Relaxed structures: amorphous Y59Al41 oxide

A learned potential made each cell by melting and quenching, and DFT then relaxed it at 0 K.

A cell of the glass, with its volume free (Al17O60Y23), relaxed in r2SCAN+rVV10:
100
Lattice="10.8969 0 0 0 10.8969 0 0 0 10.8969" pbc="T T T"
Y 3.425 9.804 0
O 5.172 0.392 0.215
Al 6.732 10.366 0.176
O 7.696 6.437 0.261
O 10.05 1.437 0.369
Al 7.356 4.578 0.355
O 6.992 2.689 0.533
Al 9.118 7.433 0.471
O 1.655 2.87 0.634
O 10.546 6.411 0.712
O 6.294 8.774 0.713
Y 10.762 4.111 0.944
Al 8.52 1.931 1.021
O 2.339 5.915 1.133
O 7.731 0.331 1.347
O 4.962 6.324 1.346
Y 9.998 10.215 1.4
O 4.332 3.361 1.486
O 0.571 8.607 2.142
O 3.285 9.227 2.091
Y 5.67 1.621 2.168
Al 5.158 4.74 2.171
O 6.929 4.872 2.159
O 8.824 8.053 2.157
O 9.058 3.072 2.262
Y 6.781 7.366 2.411
O 1.125 0.361 2.656
Y 2.271 2.498 2.712
Y 3.24 7.022 2.751
Al 1.754 9.628 2.849
O 0.577 4.491 2.992
O 3.872 1.054 3.128
Y 10.453 6.863 3.224
Al 7.917 3.852 3.43
O 9.419 10.865 3.429
O 4.286 5.112 3.613
O 6.415 2.933 3.763
O 9.035 5.243 3.773
O 5.063 7.95 3.762
Al 10.884 0.696 3.958
Al 10.281 3.877 4.218
O 0.413 2.334 4.31
O 1.595 6.631 4.275
Y 4.307 10.144 4.41
O 2.096 9.149 4.512
O 6.432 10.818 4.892
O 8.793 3.01 4.962
O 7.329 7.829 5.134
Y 8.505 9.86 5.122
Al 4.457 4.603 5.252
O 10.272 7.97 5.274
Al 1.611 5.246 5.372
Al 5.605 7.562 5.397
O 0.094 0.036 5.581
O 2.824 4 5.554
Al 1.147 8.012 5.616
O 3.16 0.408 5.804
Y 6.858 1.979 5.834
O 0.096 4.473 5.825
O 5.026 6.052 6.058
O 5.283 3.491 6.32
O 4.631 8.714 6.327
Al 1.636 10.763 6.435
Y 10.377 2.065 6.523
O 8.513 0.871 6.713
O 1.705 6.485 6.709
Y 3.521 2.169 7.026
Y 8.556 7.228 7.02
O 1.561 9.113 7.113
O 8.194 9.372 7.38
O 1.479 1.342 7.514
O 5.354 0.956 7.575
Y 5.935 9.745 7.726
O 8.582 5.165 7.778
Y 6.059 5.015 7.882
Y 3.287 7.583 7.918
Y 0.112 5.338 7.979
O 6.587 7.193 8.117
O 7.266 2.937 8.232
Al 8.609 10.859 8.24
O 10.303 7.289 8.324
O 10.333 3.141 8.445
O 10.246 0.195 8.659
Al 8.708 3.73 8.796
O 4.102 5.922 8.971
O 3.728 2.749 9.136
Y 0.27 9.133 9.079
O 4.572 8.908 9.245
O 7.262 10.871 9.432
Y 5.772 1.996 9.548
Y 0.786 1.6 9.734
O 1.209 5.088 9.829
O 1.975 7.909 9.933
O 5.997 4.679 10.101
Y 5.731 7.085 10.196
O 1.538 10.604 10.383
O 8.907 4.104 10.505
Y 3.332 4.394 10.528
O 9.509 8.93 10.576
Al 1.275 6.576 10.84

A cell of the glass, with its volume free (Al17O60Y23), relaxed in r2SCAN+rVV10:
100
Lattice="10.939 0 0 0 10.939 0 0 0 10.939" pbc="T T T"
O 6.772 1.028 0.029
Y 10.646 2.794 0.101
O 7.064 8.964 0.161
Al 6.365 7.189 0.474
O 1.767 2.071 0.676
O 8.07 6.392 0.66
O 2.958 10.235 0.678
O 1.252 7.277 0.801
Y 3.372 6.003 0.943
O 4.081 3.692 0.984
Al 8.232 4.697 1.087
O 0.225 9.879 1.242
O 10.001 4.644 1.351
Y 5.797 2.114 1.749
O 5.386 6.246 1.728
Al 2.835 2.819 1.843
Al 7.197 9.691 1.806
O 10.142 1.81 1.963
O 5.607 10.501 1.967
O 7.123 3.865 2.074
Al 0.754 8.443 2.112
Al 10.275 0.077 2.22
O 6.926 8.143 2.607
O 8.591 10.463 2.58
O 3.737 1.616 2.797
O 1.725 3.744 2.842
O 10.372 7.69 2.946
Y 3.572 10.279 2.887
Y 0.103 5.63 2.991
O 2.403 6.139 3.087
Al 5.661 7.079 3.225
O 1.964 8.791 3.344
O 0.512 0.31 3.589
O 6.475 1.897 3.761
Y 0.215 2.402 3.881
O 4.439 8.174 3.896
Y 8.484 7.442 4.04
O 9.168 5.405 4.131
Y 7.346 4.026 4.258
Al 2.859 7.359 4.34
Al 2.39 4.652 4.445
O 6.422 6.178 4.517
Y 7.961 0.496 4.639
O 9.105 2.479 4.674
O 0.748 5.033 4.987
Y 4.581 1.891 5.11
O 2.418 2.982 5.224
O 3.537 5.785 5.214
O 7.528 9.161 5.229
O 5.437 3.877 5.332
Y 1.1 10.008 5.295
O 3.467 10.558 5.263
O 9.874 10.484 5.699
O 6.114 0.337 5.808
O 2.068 8.001 5.79
Y 5.342 9.183 5.814
Al 5.154 5.555 5.966
O 9.535 7.599 6.036
Al 9.136 2.802 6.409
Al 8.91 9.18 6.352
Y 10.168 5.61 6.527
O 8.284 4.303 6.63
Al 1.556 2.677 6.738
O 5.283 7.257 6.692
O 1.348 0.917 6.766
O 10.789 3.143 6.813
O 8.455 1.376 7.045
O 4.387 1.679 7.351
Al 1.541 7.896 7.437
O 0.512 9.315 7.569
Y 6.505 0.697 7.838
O 5.232 4.958 7.771
O 1.055 6.266 7.904
O 8.372 9.782 7.917
Y 3.099 10.91 7.883
Y 10.322 0.307 7.986
O 2.299 3.498 8.079
O 5.192 9.848 8.29
Y 7.338 4.835 8.577
O 9.103 6.152 8.643
O 2.732 8.494 8.623
Y 4.531 7.067 8.724
O 6.605 2.689 8.903
Y 4.347 3.224 8.925
Al 1.777 4.972 8.875
Y 8.203 8.154 9.301
O 1.328 0.238 9.491
O 6.496 6.676 9.627
O 9.42 1.454 9.727
O 3.253 5.462 9.699
O 3.918 1.052 9.867
O 0.592 4.542 10.048
O 10.157 8.315 10.044
Al 7.823 2.118 10.1
Y 1.173 9.072 10.225
O 8.339 3.772 10.505
Y 10.267 6.216 10.568
Y 5.059 10.071 10.659
Al 2.435 0.753 10.755
O 4.602 7.871 10.918
